Relaxed surfaces of Na2Sr3LaSi5Zn4Cu (R3m)

Miller indices refer to the conventional cell with roughly a = 4.3 Å, c = 68.3 Å. A slab's termination, or an adsorbate's site, needn't be the most stable one. Unless it was free, the lattice is the bulk crystal's, which may come from another functional.

A (0001) slab (1 Cu, 1 La, 2 Na, 5 Si, 3 Sr and 4 Zn atoms), relaxed in r2SCAN+rVV10 with the first 8 atoms held:
16
Lattice="4.2691 0 0 -2.1345 3.6971 0 0 0 36.5548" pbc="T T F"
Si 0 2.465 13.944
Zn 2.135 1.232 13.951
Sr 0 0 16.199
Si 2.135 1.232 18.428
Zn 0 2.465 18.451
Sr 0 0 20.731
Cu 0 2.465 22.882
Si 2.135 1.232 22.967
Na 0 0 7.771
Si 2.135 1.232 9.486
Zn 0 2.465 9.468
Sr 0 0 11.718
La 0 0 24.835
Zn 2.135 1.232 27.006
Si 0 2.465 27.013
Na 0 0 28.78

A (01-15) slab (3 Cu, 3 La, 6 Na, 15 Si, 9 Sr and 12 Zn atoms), relaxed in r2SCAN+rVV10 with the first 19 atoms held:
48
Lattice="4.2691 0 0 2.1345 23.4847 0 0 0 26.3514" pbc="T T F"
Zn 2.135 14.946 11.254
Zn 4.269 1.378 11.396
Zn 2.135 6.044 11.388
La 4.269 12.523 11.872
Sr 4.269 22.384 11.999
Si 4.269 5.698 12.571
Cu 2.135 10.32 12.55
Zn 2.135 19.887 12.597
Na 4.269 16.291 12.897
Sr 2.135 3.224 13.175
Si 2.135 14.316 13.637
Si 4.269 0.725 13.773
Si 4.269 10.078 13.762
Si 4.269 19.586 13.793
Sr 2.135 7.597 14.364
Na 2.135 17.653 14.544
Zn 4.269 13.976 14.822
Zn 2.135 0.408 14.964
Zn 4.269 5.073 14.955
Zn 4.269 6.862 8.142
La 2.135 13.448 8.574
Sr 2.135 23.326 8.574
Na 2.135 17.317 8.917
Si 2.135 6.531 8.973
Zn 4.269 20.868 9.133
Cu 4.269 11.216 9.262
Sr 4.269 4.05 9.605
Si 4.269 15.191 9.909
Si 2.135 1.626 10.147
Si 2.135 20.414 10.093
Si 2.135 10.992 10.178
Sr 4.269 8.531 10.815
Na 4.269 18.485 10.964
La 2.135 11.573 15.416
Sr 2.135 21.376 15.513
Cu 4.269 9.355 16.121
Si 2.135 4.743 16.165
Zn 4.269 18.93 16.227
Sr 4.269 2.401 16.791
Si 2.135 8.991 17.095
Si 4.269 13.431 17.206
Na 2.135 15.886 17.36
Si 2.135 18.827 17.366
Si 4.269 23.382 17.394
Sr 4.269 6.694 17.78
Zn 2.135 13.073 18.054
Zn 2.135 22.92 18.186
Na 4.269 20.407 18.779

A (11-20) slab (5 Cu, 5 La, 10 Na, 25 Si, 15 Sr and 20 Zn atoms), relaxed in r2SCAN+rVV10 with the first 16 atoms held:
80
Lattice="7.3943 0 0 2.4648 22.6619 0 0 0 24.1782" pbc="T T F"
Zn 2.465 1.633 12.089
Si 4.93 1.656 12.089
Sr 7.394 3.886 12.089
Si 2.465 6.113 12.089
Zn 4.93 6.12 12.089
Sr 7.394 8.367 12.089
Zn 2.465 10.619 12.089
Si 4.93 10.596 12.089
Sr 7.394 12.899 12.089
Cu 2.465 15.051 12.089
Si 4.93 15.135 12.089
La 7.394 16.999 12.089
Si 2.465 19.192 12.089
Zn 4.93 19.175 12.089
Na 7.394 20.903 12.089
Na 2.465 22.65 12.089
Na 7.218 21.052 7.316
Na 2.624 22.488 7.307
Si 5.112 1.531 7.669
Si 2.283 19.293 7.722
Sr 7.409 3.826 7.77
Si 2.265 6.107 7.752
Sr 7.399 8.369 7.788
Si 5.091 10.588 7.773
Sr 7.253 12.922 7.79
Si 5.053 15.358 7.882
La 7.468 17.059 7.883
Zn 4.605 19.162 8.029
Zn 2.838 1.499 8.092
Zn 4.563 6.112 8.103
Zn 2.803 10.649 8.15
Cu 2.733 15.063 8.161
Si 1.206 1.581 9.887
Zn 6.122 1.551 9.895
Zn 1.298 6.099 9.944
Si 6.213 6.086 9.916
Si 1.17 10.626 9.934
Si 6.195 19.24 9.899
Zn 8.652 19.304 9.921
Na 3.59 21.055 9.911
Sr 3.697 3.826 9.962
Sr 3.686 8.356 10.001
Zn 6.092 10.621 9.956
Sr 3.762 12.946 9.993
Cu 6.157 15.111 9.997
Si 8.559 15.109 9.952
La 3.665 17.048 10.025
Na 6.315 22.438 9.979
Sr 3.697 3.826 14.216
Zn 1.298 6.099 14.235
Sr 3.686 8.356 14.178
Si 1.17 10.626 14.245
Zn 6.092 10.621 14.222
Sr 3.762 12.946 14.185
Cu 6.157 15.111 14.181
Si 8.559 15.109 14.226
La 3.665 17.048 14.153
Na 6.315 22.438 14.199
Si 1.206 1.581 14.292
Zn 6.122 1.551 14.283
Si 6.213 6.086 14.262
Si 6.195 19.24 14.279
Zn 8.652 19.304 14.257
Na 3.59 21.055 14.267
Zn 2.803 10.649 16.028
Cu 2.733 15.063 16.017
Zn 2.838 1.499 16.087
Zn 4.563 6.112 16.075
Zn 4.605 19.162 16.149
Si 5.053 15.358 16.296
La 7.468 17.059 16.295
Sr 7.409 3.826 16.408
Si 2.265 6.107 16.426
Sr 7.399 8.369 16.39
Si 5.091 10.588 16.406
Sr 7.253 12.922 16.388
Si 5.112 1.531 16.51
Si 2.283 19.293 16.456
Na 7.218 21.052 16.863
Na 2.624 22.488 16.872

A (1 1 -2 18) slab (6 Cu, 6 La, 12 Na, 30 Si, 18 Sr and 24 Zn atoms), relaxed in r2SCAN+rVV10 with the first 39 atoms held:
96
Lattice="7.3943 0 0 2.4648 26.0305 0 0 0 28.7299" pbc="T T F"
Sr 6.162 21.507 12.336
Zn 4.93 8.548 12.368
Si 7.394 8.568 12.379
La 7.394 0.096 12.495
Na 3.697 4.545 12.558
Zn 3.697 13.505 12.717
Si 8.627 13.498 12.714
Zn 4.93 18.472 13.073
Si 7.394 18.452 13.062
Na 6.162 6.066 13.417
Cu 8.627 23.38 13.395
Si 3.697 23.454 13.436
Sr 2.465 10.51 13.477
Si 2.465 2.005 13.574
Zn 4.93 1.991 13.566
Sr 6.162 15.461 13.823
Zn 1.232 7.498 14.226
Si 3.697 7.518 14.238
Sr 2.465 20.457 14.195
Na 7.394 3.495 14.416
La 6.162 25.077 14.353
Si 4.93 12.448 14.572
Zn 7.394 12.454 14.576
Si 3.697 17.402 14.92
Zn 8.627 17.422 14.931
Na 2.465 5.016 15.276
Sr 6.162 9.46 15.335
Cu 4.93 22.33 15.253
Si 7.394 22.404 15.295
Zn 1.232 0.94 15.424
Si 6.162 0.955 15.432
Sr 2.465 14.411 15.681
Zn 4.93 6.448 16.085
Si 7.394 6.468 16.096
Sr 6.162 19.407 16.053
La 2.465 24.026 16.212
Na 3.697 2.445 16.274
Si 1.232 11.398 16.43
Zn 3.697 11.404 16.434
Cu 2.744 0.34 8.239
Si 4.973 1.019 8.222
Sr 6.418 23.643 8.655
La 0.206 2.09 8.812
Si 7.406 20.662 9.309
Na 6.446 8.685 9.401
Zn 4.757 3.307 9.583
Na 3.558 6.632 9.675
Zn 5.138 20.424 9.685
Si 3.635 25.339 9.663
Cu 8.633 25.526 9.749
Si 2.441 3.917 9.799
Sr 6.024 17.493 10.094
Si 3.913 9.534 10.397
Sr 2.444 22.451 10.44
La 3.576 0.974 10.902
Na 7.82 5.778 10.855
Zn 1.771 8.903 10.877
Si 4.847 14.692 10.86
Zn 7.124 14.42 11.155
Si 3.602 19.465 11.206
Zn 8.537 19.498 11.16
Cu 4.898 24.315 11.511
Si 6.214 3.094 11.645
Sr 6.051 11.555 11.555
Si 7.42 24.426 11.607
Zn 1.25 3.074 11.725
Sr 2.46 16.471 11.941
Zn 4.887 16.379 16.819
Si 7.332 16.465 16.834
Cu 8.858 21.38 16.871
Sr 2.445 8.376 17.088
Na 6.44 3.493 17.236
Si 3.792 21.333 17.156
Si 4.98 25.913 17.305
Zn 5.028 0.037 17.396
Sr 6.158 13.432 17.559
Sr 2.657 18.434 17.872
Zn 1.144 5.412 17.961
Si 3.625 5.36 18.001
La 6.209 23.011 17.971
Si 5.03 10.404 18.289
Zn 7.485 10.41 18.344
Zn 1.487 15.553 18.35
Si 3.759 15.238 18.68
Zn 3.239 25.536 18.854
Na 2.22 2.738 19.002
Sr 6.21 7.488 19.062
Si 8.469 24.802 19.222
Sr 2.593 12.4 19.388
Zn 5.152 4.523 19.565
Zn 3.486 9.459 19.785
Si 7.424 4.468 20
Si 1.226 9.235 20.174
Na 6.55 1.64 20.303
Na 5.991 25.848 20.269
Sr 2.294 6.377 20.816

A (1 0 -1 19) slab (4 Cu, 4 La, 8 Na, 20 Si, 12 Sr and 16 Zn atoms), relaxed in r2SCAN+rVV10 with the first 25 atoms held:
64
Lattice="4.2691 0 0 -2.1345 32.5858 0 0 0 26.5267" pbc="T T F"
Zn 2.135 15.812 11.26
Zn 0 3.663 11.409
Sr 0 7.02 11.485
Si 0 10.346 11.592
Si 0 30.458 12.076
Sr 2.135 1.212 12.17
Si 2.135 4.533 12.282
Zn 2.135 24.686 12.724
Sr 2.135 28.024 12.819
Zn 2.135 31.349 12.928
Si 2.135 17.595 12.962
Na 0 22.657 13.049
Cu 0 12.059 13.367
Na 2.135 20.557 13.447
Si 0 25.588 13.564
La 0 15.185 13.681
Zn 0 18.469 13.832
Zn 2.135 6.32 13.98
Sr 2.135 9.677 14.056
Si 2.135 13.003 14.163
Si 0 0.529 14.647
Sr 0 3.868 14.741
Si 0 7.19 14.854
Zn 0 27.343 15.295
Sr 0 30.681 15.39
Si 2.135 12.186 8.049
Na 2.135 15.286 8.23
La 0 10.094 8.382
Cu 0 7.039 8.507
Zn 0 13.196 8.715
Na 2.135 20.591 8.939
Zn 2.135 1.155 9.04
Sr 2.135 4.526 8.972
Si 2.135 7.713 9.01
Si 0 1.999 9.562
Si 2.135 27.776 9.648
Sr 2.135 31.068 9.656
Sr 0 25.42 10.12
Zn 0 22.015 10.342
Zn 0 28.666 10.319
Si 0 14.978 10.411
Cu 2.135 9.436 10.735
Na 0 18.113 10.792
Si 2.135 22.913 10.943
La 2.135 12.575 11.108
Zn 2.135 1.351 15.57
Si 0 20.234 15.614
Na 2.135 24.987 15.746
Cu 2.135 14.757 15.961
Si 2.135 28.192 16.124
La 2.135 17.854 16.221
Zn 2.135 21.232 16.194
Zn 0 9.064 16.556
Si 0 15.702 16.593
Sr 0 12.384 16.746
Sr 2.135 6.647 17.231
Si 2.135 9.977 17.223
Si 2.135 3.179 17.31
Na 0 22.526 17.688
Zn 0 3.953 17.865
Zn 2.135 29.996 17.877
Sr 0 0.633 18.148
Na 0 27.896 18.3
Si 0 30.916 18.507

A (11-23) slab (5 Cu, 5 La, 10 Na, 25 Si, 15 Sr and 20 Zn atoms), relaxed in r2SCAN+rVV10 with the first 29 atoms held:
80
Lattice="7.3943 0 0 -1.2324 22.7622 0 0 0 26.0519" pbc="T T F"
Sr 0 3.469 11.225
Si 2.465 5.685 11.434
Zn 4.93 5.692 11.435
Sr 0 7.93 11.645
Si 4.93 10.149 11.854
Zn 2.465 10.172 11.856
Sr 0 12.442 12.07
Cu 2.465 14.584 12.272
Si 4.93 14.668 12.28
La 0 16.524 12.455
Si 2.465 18.707 12.66
Zn 4.93 18.69 12.659
Na 0 20.411 12.821
Na 2.465 22.15 12.985
Si 1.232 1.048 13.141
Zn 6.162 1.025 13.139
Sr 3.697 3.268 13.35
Zn 1.232 5.492 13.56
Si 6.162 5.485 13.559
Sr 3.697 7.73 13.77
Si 1.232 9.949 13.979
Zn 6.162 9.972 13.982
Sr 3.697 12.242 14.195
Cu 6.162 14.384 14.397
Si 1.232 14.468 14.405
La 3.697 16.324 14.58
Zn 1.232 18.49 14.784
Si 6.162 18.507 14.786
Na 3.697 20.211 14.946
Sr 0.197 12.874 7.939
Si 5.101 14.924 8.101
Na -0.143 20.994 8.074
Na 2.66 22.451 8.203
La 0.038 16.93 8.277
Si 2.295 19.133 8.299
Cu 2.774 14.899 8.351
Zn 4.602 19.174 8.638
Si 1.425 1.332 8.726
Zn 6.543 1.288 9.148
Sr 3.701 3.622 9.054
Si 5.944 5.905 9.252
Sr 3.698 8.136 9.485
Zn 0.858 5.87 9.568
Si 1.365 10.412 9.649
Zn 6.441 10.357 9.988
Sr 3.739 12.604 10.004
Cu 6.187 14.75 10.205
Si 1.215 14.889 10.174
La 3.721 16.749 10.379
Zn 1.269 18.945 10.509
Si 6.193 18.936 10.464
Na 3.547 20.774 10.696
Si 4.906 1.192 10.937
Na -1.096 22.141 10.855
Zn 2.421 1.156 10.951
Na -1.077 21.738 15.069
Zn 2.426 0.738 15.312
Si 4.907 0.746 15.317
Sr -0.005 3.018 15.473
Si 2.51 5.25 15.714
Zn 4.983 5.268 15.694
Sr -0.014 7.51 15.807
Si 4.862 9.743 16.036
Zn 2.403 9.792 16.146
Cu 2.764 14.199 16.23
Sr 0.028 12.098 16.377
Si 5.082 14.437 16.517
La 0.077 16.174 16.658
Zn 4.636 18.244 16.725
Si 2.294 18.352 16.983
Zn 6.539 0.515 17.099
Si 1.42 0.482 17.522
Zn 0.855 5.147 17.527
Sr 3.7 2.801 17.644
Na -0.165 20.077 17.601
Na 2.637 21.511 17.636
Zn 6.456 9.581 17.82
Si 5.945 5.051 17.871
Sr 3.729 7.402 18.059
Si 1.329 9.444 18.244

A (11-23) slab (5 Cu, 5 La, 10 Na, 25 Si, 15 Sr and 20 Zn atoms), relaxed in r2SCAN+rVV10 with the first 30 atoms held:
80
Lattice="7.3943 0 0 -1.2324 22.7622 0 0 0 26.0565" pbc="T T F"
La 3.697 16.724 11.175
Zn 1.232 18.89 11.379
Si 6.162 18.907 11.38
Na 3.697 20.611 11.541
Na 6.162 22.35 11.705
Zn 2.465 1.225 11.859
Si 4.93 1.248 11.861
Sr 0 3.469 12.07
Si 2.465 5.685 12.279
Zn 4.93 5.692 12.28
Sr 0 7.93 12.49
Si 4.93 10.149 12.7
Zn 2.465 10.172 12.702
Sr 0 12.442 12.915
Cu 2.465 14.584 13.117
Si 4.93 14.668 13.125
La 0 16.524 13.3
Si 2.465 18.707 13.506
Zn 4.93 18.69 13.504
Na 0 20.411 13.666
Na 2.465 22.15 13.83
Si 1.232 1.048 13.986
Zn 6.162 1.025 13.984
Sr 3.697 3.268 14.195
Zn 1.232 5.492 14.405
Si 6.162 5.485 14.404
Sr 3.697 7.73 14.616
Si 1.232 9.949 14.825
Zn 6.162 9.972 14.827
Sr 3.697 12.242 15.041
Sr 0.192 3.802 7.882
Si 2.333 6.034 7.964
Sr 0.034 8.316 8.211
Zn 4.619 5.998 8.329
Si 5.108 10.495 8.393
Sr -0.135 12.841 8.633
Zn 2.823 10.556 8.783
Si 5.061 15.227 8.923
La 0.065 16.957 9.104
Na -0.188 20.949 9.06
Na 2.605 22.455 9.135
Cu 2.729 14.919 9.174
Si 2.278 19.2 9.187
Zn 4.617 19.007 9.426
Si 1.299 1.383 9.614
Zn 6.361 1.406 9.907
Sr 3.65 3.542 9.949
Si 6.228 5.826 10.113
Zn 1.319 5.857 10.155
Sr 3.713 8.107 10.417
Si 1.181 10.35 10.55
Zn 6.1 10.357 10.578
Sr 3.768 12.677 10.844
Si 1.169 14.828 10.985
Cu 6.163 14.816 11.031
Si 1.168 14.433 15.245
Cu 6.154 14.417 15.189
La 3.678 16.385 15.411
Si 6.211 18.505 15.613
Zn 1.321 18.688 15.673
Na 5.828 21.563 15.791
Zn 2.329 0.68 16.148
Si 4.845 0.955 16.118
Sr 0.046 3.062 16.346
Zn 4.6 5.322 16.265
Si 2.299 5.292 16.6
Zn 2.828 9.804 16.666
Sr 0.018 7.542 16.784
Si 5.124 9.698 16.992
Cu 2.72 14.224 17.043
Zn 4.371 18.92 17.102
Sr -0.124 12.048 17.201
Si 5.057 14.383 17.284
La 0.022 16.218 17.448
Zn 6.471 0.524 17.83
Si 2.265 18.287 17.853
Na 2.619 21.451 17.954
Na 3.296 2.744 18.206
Si 1.325 0.406 18.307
Na -0.196 20.146 18.409

A (1 0 -1 16) slab (4 Cu, 4 La, 8 Na, 20 Si, 12 Sr and 16 Zn atoms), relaxed in r2SCAN+rVV10 with the first 32 atoms held:
64
Lattice="4.2691 0 0 0 30.0394 0 0 0 25.3622" pbc="T T F"
Cu 2.135 17.935 10.609
Zn 0 12.164 10.729
Si 0 23.485 10.68
Si 2.135 6.338 10.898
Zn 0 0.531 11.05
Sr 0 15.502 11.092
La 2.135 21.022 11.19
Na 2.135 28.521 11.199
Sr 2.135 9.656 11.278
Sr 0 3.849 11.43
Na 0 26.394 11.416
Si 0 18.807 11.484
Zn 2.135 24.282 11.621
Si 2.135 12.956 11.674
Zn 0 7.152 11.823
Si 2.135 1.358 11.964
Cu 0 20.361 13.398
Zn 2.135 14.591 13.518
Si 2.135 25.912 13.469
Si 0 8.765 13.687
Zn 2.135 2.958 13.839
Sr 2.135 17.929 13.881
Na 0 0.909 13.988
La 0 23.449 13.979
Sr 0 12.083 14.067
Sr 2.135 6.276 14.219
Na 2.135 28.821 14.205
Si 2.135 21.234 14.273
Zn 0 26.709 14.41
Si 0 15.383 14.463
Zn 2.135 9.579 14.612
Si 0 3.785 14.753
Na 0 26.772 7.001
Cu 0 15.772 8.135
Si 2.135 20.945 8.102
Zn 2.135 9.859 8.156
Si 0 3.852 8.261
La 0 18.827 8.275
Sr 2.135 13.226 8.375
Zn 2.135 28.127 8.449
Sr 2.135 1.484 8.488
Sr 0 7.14 8.541
Na 2.135 24.107 8.561
Si 2.135 16.403 8.698
Si 0 10.656 8.751
Zn 0 21.904 8.826
Zn 2.135 4.688 9.01
Si 0 28.97 9.12
Cu 2.135 22.847 16.2
Zn 0 17.111 16.318
Si 0 28.315 16.335
Si 2.135 11.163 16.567
Zn 0 5.312 16.687
Sr 2.135 14.644 16.784
Sr 0 20.408 16.788
La 2.135 25.905 16.756
Na 2.135 3.033 16.893
Si 0 23.743 16.916
Zn 2.135 29.277 16.999
Sr 0 8.532 17.143
Si 2.135 17.968 17.06
Zn 0 11.889 17.182
Si 2.135 6.169 17.363
Na 0 0.373 18.601

A (11-26) slab (5 Cu, 5 La, 10 Na, 25 Si, 15 Sr and 20 Zn atoms), relaxed in r2SCAN+rVV10 with the first 34 atoms held:
80
Lattice="7.3943 0 0 2.4648 23.0605 0 0 0 27.3868" pbc="T T F"
Zn 2.465 9.645 11.593
Si 4.93 9.623 11.589
Na 6.162 21.864 11.723
Si 1.232 0.442 12.032
Zn 6.162 0.419 12.027
Sr 7.394 11.886 12.015
Sr 3.697 2.633 12.444
Cu 2.465 14 12.414
Si 4.93 14.083 12.429
La 7.394 15.915 12.774
Zn 1.232 4.828 12.858
Si 6.162 4.821 12.857
Si 2.465 18.07 13.18
Zn 4.93 18.053 13.177
Sr 3.697 7.037 13.274
Na 7.394 19.752 13.497
Si 1.232 9.228 13.687
Zn 6.162 9.25 13.691
Na 2.465 21.469 13.82
Zn 2.465 0.024 14.125
Si 4.93 0.047 14.129
Sr 3.697 11.491 14.113
Sr 7.394 2.238 14.542
Cu 6.162 13.605 14.511
Si 8.627 13.688 14.527
La 3.697 15.52 14.872
Si 2.465 4.426 14.954
Zn 4.93 4.433 14.955
Si 6.162 17.675 15.278
Zn 8.627 17.658 15.275
Sr 7.394 6.642 15.372
Na 3.697 19.356 15.595
Si 4.93 8.833 15.784
Zn 2.465 8.855 15.788
Sr 7.603 12.702 7.923
Si 5.104 14.745 8.299
Cu 2.78 14.662 8.55
La 7.438 16.708 8.656
Si 2.292 18.924 8.886
Na 7.257 20.78 8.936
Na 2.658 22.232 9.097
Zn 4.595 18.915 9.234
Si 1.328 10.197 9.444
Si 5.128 0.755 9.813
Zn 6.448 10.032 9.825
Sr 3.767 12.178 9.934
Zn 2.823 0.775 10.152
Sr 7.382 2.996 10.298
Cu 6.188 14.37 10.374
Si 8.611 14.518 10.36
Si 2.279 5.114 10.706
La 3.723 16.327 10.721
Zn 4.574 5.166 11.029
Si 6.192 18.521 11.021
Sr 7.517 7.381 11.061
Zn 8.663 18.499 11.063
Na 3.543 20.307 11.427
Na 6.326 20.868 15.864
Sr 7.421 11.134 16.257
Cu 2.763 13.257 16.321
Si 3.682 22.63 16.281
Zn 8.594 22.608 16.27
Sr 3.719 1.795 16.62
Si 5.083 13.446 16.624
La 7.471 15.174 16.922
Si 6.238 4.047 17.108
Zn 1.347 4.056 17.059
Zn 4.633 17.249 17.185
Sr 3.671 6.383 17.459
Si 2.292 17.321 17.456
Zn 6.432 8.502 17.57
Si 1.31 8.38 17.954
Zn 5.321 22.224 18.03
Na 7.234 18.981 18.221
Na 2.642 20.409 18.388
Si 7.595 22.159 18.453
Sr 7.428 1.397 18.772
Zn 4.617 3.749 18.85
Si 2.344 3.633 19.232
Sr 7.649 5.887 19.487

A (11-29) slab (6 Cu, 6 La, 12 Na, 30 Si, 18 Sr and 24 Zn atoms), relaxed in r2SCAN+rVV10 with the first 37 atoms held:
96
Lattice="7.3943 0 0 -1.2324 23.5493 0 0 0 27.7414" pbc="T T F"
Zn 2.465 6.736 11.705
Si 4.93 6.715 11.699
Sr 2.465 23.226 11.928
Zn 1.232 15.55 11.977
Si 6.162 15.567 11.982
Sr 0 8.931 12.325
Na 3.697 17.213 12.447
Zn 1.232 1.826 12.536
Si 6.162 1.819 12.534
Cu 2.465 11.001 12.91
Si 4.93 11.082 12.933
Na 6.162 18.895 12.922
Sr 3.697 3.989 13.147
La 0 12.876 13.44
Zn 1.232 20.477 13.37
Si 3.697 20.499 13.376
Si 1.232 6.134 13.753
Zn 6.162 6.156 13.759
Si 2.465 14.986 14.036
Zn 4.93 14.97 14.032
Sr 6.162 22.645 13.982
Sr 3.697 8.35 14.379
Na 0 16.633 14.501
Si 2.465 1.239 14.588
Zn 4.93 1.246 14.59
Cu 6.162 10.421 14.964
Si 1.232 10.502 14.987
Na 2.465 18.314 14.977
Sr 0 3.408 15.201
Si 0 19.919 15.43
Zn 4.93 19.896 15.424
La 3.697 12.296 15.494
Zn 2.465 5.576 15.813
Si 4.93 5.554 15.807
Sr 2.465 22.065 16.036
Zn 1.232 14.39 16.086
Si 6.162 14.406 16.09
Na 4.022 14.617 7.55
Sr 3.901 0.753 7.92
Si 6.055 16.896 7.87
Zn 0.899 16.809 8.335
Si 6.035 2.938 8.373
Sr 0.184 10.088 8.369
Na 6.347 19.914 8.423
Na 3.491 18.618 8.495
Zn 0.925 2.818 8.693
Si 5.044 12.047 8.848
Sr 3.731 5.148 9.013
Cu 2.735 12.03 9.112
Si 3.822 21.649 9.096
La -0.057 14.034 9.372
Si 1.364 7.329 9.588
Zn 1.651 21.146 9.703
Sr 7.343 0.107 9.921
Zn 6.438 7.231 9.904
Si 2.528 16.036 9.881
Zn 5.016 16.316 9.942
Sr 3.727 9.46 10.327
Si 2.517 2.355 10.407
Zn 4.996 2.371 10.489
Na 0.503 18.168 10.712
Cu 6.178 11.535 10.911
Si 1.223 11.685 10.898
Sr 0.024 4.55 11.134
Zn 4.793 20.905 11.231
Si -0.07 21.065 11.315
La 3.739 13.557 11.421
Sr 0.019 7.75 16.469
Zn 1.272 0.657 16.653
Si 6.218 0.669 16.684
Na 5.818 17.385 16.81
Cu 2.453 9.909 16.964
Si 4.884 9.952 17.053
Sr 3.707 2.846 17.181
La -0.015 11.831 17.485
Zn 1.119 19.164 17.462
Si 3.631 19.43 17.525
Zn 4.492 14.36 17.742
Si 1.195 4.949 17.797
Zn 6.138 5.034 17.898
Sr 6.222 21.483 18.116
Si 2.315 13.748 18.238
Zn 4.627 0.207 18.438
Sr 3.709 7.27 18.561
Si 2.324 0.075 18.756
Cu 6.399 9.472 18.792
Na 2.664 16.875 18.875
Si 1.323 9.566 19.044
Na -0.175 15.51 19.11
Zn 5.234 18.72 19.139
Sr 0.039 2.367 19.368
La 3.575 11.253 19.444
Zn 2.774 4.516 19.529
Si 0.101 18.485 19.518
Si 5.048 4.373 19.901
Na 2.09 20.812 19.864

A (11-29) slab (6 Cu, 6 La, 12 Na, 30 Si, 18 Sr and 24 Zn atoms), relaxed in r2SCAN+rVV10 with the first 47 atoms held:
96
Lattice="7.3943 0 0 -1.2324 23.5493 0 0 0 30.2293" pbc="T T F"
Zn 1.232 4.148 12.139
Si 6.162 4.141 12.137
Cu 2.465 13.323 12.513
Si 4.93 13.404 12.536
Na 6.162 21.216 12.526
Sr 3.697 6.31 12.75
La 0 15.198 13.043
Zn 1.232 22.799 12.973
Si 3.697 22.821 12.979
Si 1.232 8.456 13.356
Zn 6.162 8.478 13.362
Sr 0 1.418 13.586
Si 2.465 17.308 13.639
Zn 4.93 17.292 13.635
Sr 3.697 10.672 13.982
Na 0 18.955 14.105
Si 2.465 3.561 14.191
Zn 4.93 3.567 14.193
Cu 6.162 12.742 14.567
Si 1.232 12.823 14.59
Na 2.465 20.636 14.58
Sr 0 5.73 14.804
Si 0 22.241 15.033
Zn 4.93 22.218 15.027
La 3.697 14.617 15.097
Zn 2.465 7.897 15.416
Si 4.93 7.875 15.41
Sr 3.697 0.837 15.64
Zn 1.232 16.711 15.689
Si 6.162 16.728 15.693
Sr 0 10.091 16.036
Zn 1.232 2.987 16.247
Si 6.162 2.98 16.245
Na 3.697 18.374 16.159
Cu 2.465 12.162 16.622
Si 4.93 12.243 16.644
Na 6.162 20.056 16.634
Sr 3.697 5.15 16.858
Zn 1.232 21.638 17.081
Si 3.697 21.66 17.087
La 0 14.037 17.151
Si 1.232 7.295 17.464
Zn 6.162 7.317 17.471
Sr 0 0.257 17.694
Si 2.465 16.147 17.748
Zn 4.93 16.131 17.743
Sr 3.697 9.511 18.091
Sr 0.192 12.398 7.951
Si 5.096 14.393 8.482
Cu 2.773 14.297 8.713
La 0.03 16.328 9.008
Si 1.269 9.733 9.227
Si 2.279 18.54 9.455
Zn 6.405 9.584 9.669
Na -0.135 20.397 9.67
Zn 4.578 18.51 9.793
Sr 3.742 11.705 9.912
Na 2.646 21.855 9.994
Cu 6.187 13.85 10.525
Si 1.219 14.012 10.505
Sr -0.104 6.784 10.699
Si 0.186 23.365 10.823
La 3.711 15.783 11
Zn 5.268 23.319 11.138
Zn 2.384 9.025 11.276
Si 4.852 8.991 11.331
Sr 3.739 2.042 11.466
Si 6.175 17.924 11.513
Zn 1.246 17.93 11.576
Sr 0.022 11.296 12.02
Na 3.541 19.695 12.1
Si 2.482 2.448 18.269
Zn 4.94 2.418 18.314
Na -0.181 17.949 18.284
Cu 6.455 11.652 18.392
Na 2.589 19.288 18.603
Si 1.384 11.8 18.693
Sr 0.002 4.63 18.961
Zn 2.738 6.807 19.206
La 3.763 13.491 19.154
Si -0.001 21 19.199
Zn 4.928 20.953 19.165
Si 5.018 6.633 19.555
Zn 0.907 15.685 19.558
Sr 2.481 23.187 19.701
Si 5.987 15.616 19.88
Si 6.234 1.823 20.312
Zn 1.3 1.902 20.363
Na 3.578 17.242 20.736
Zn 1.622 20.451 20.905
Sr 3.813 4.085 20.978
Na 6.368 18.656 21.221
Si 3.906 20.355 21.284
Sr 6.192 22.708 21.83
Zn 4.656 1.348 22.036
Si 2.372 1.283 22.374
